Relaxed crystal structures

La2PdO4 (I4/mmm), relaxed in PBE:
{"group": "I4/mmm", "cell": {"a": 4.088, "c": 12.664}, "sites": [["La", "4e", 0, 0, 0.3486], ["Pd", "2a", 0, 0, 0], ["O", "4c", 0, 0.5, 0], ["O", "4d", 0, 0.5, 0.25]]}

La2MgPdO6 (P21/c), relaxed in PBE:
{"group": "P2_1/n", "cell": {"a": 5.603, "b": 5.701, "c": 7.946, "beta": 89.88}, "sites": [["La", "4e", 0.9894, 0.0463, 0.2504], ["Mg", "2b", 0.5, 0, 0], ["Pd", "2c", 0, 0.5, 0], ["O", "4e", 0.0863, 0.4766, 0.2468], ["O", "4e", 0.7114, 0.2943, 0.0458], ["O", "4e", 0.2037, 0.2123, 0.9529]]}

La2MgNiO6 (P21/c), relaxed in PBE:
{"group": "P2_1/n", "cell": {"a": 5.531, "b": 5.482, "c": 7.764, "beta": 89.63}, "sites": [["La", "4e", 0.9947, 0.0214, 0.2492], ["Mg", "2b", 0.5, 0, 0], ["Ni", "2c", 0, 0.5, 0], ["O", "4e", 0.0671, 0.4925, 0.2397], ["O", "4e", 0.739, 0.2811, 0.0365], ["O", "4e", 0.2164, 0.2358, 0.9635]]}

LiLa2AuO6 (P21/c), relaxed in PBE:
{"group": "P2_1/n", "cell": {"a": 5.606, "b": 5.822, "c": 7.942, "beta": 90.3}, "sites": [["La", "4e", 0.9869, 0.0582, 0.2513], ["Li", "2b", 0.5, 0, 0], ["Au", "2c", 0, 0.5, 0], ["O", "4e", 0.09, 0.4722, 0.2458], ["O", "4e", 0.7087, 0.3041, 0.0458], ["O", "4e", 0.1932, 0.2133, 0.9504]]}
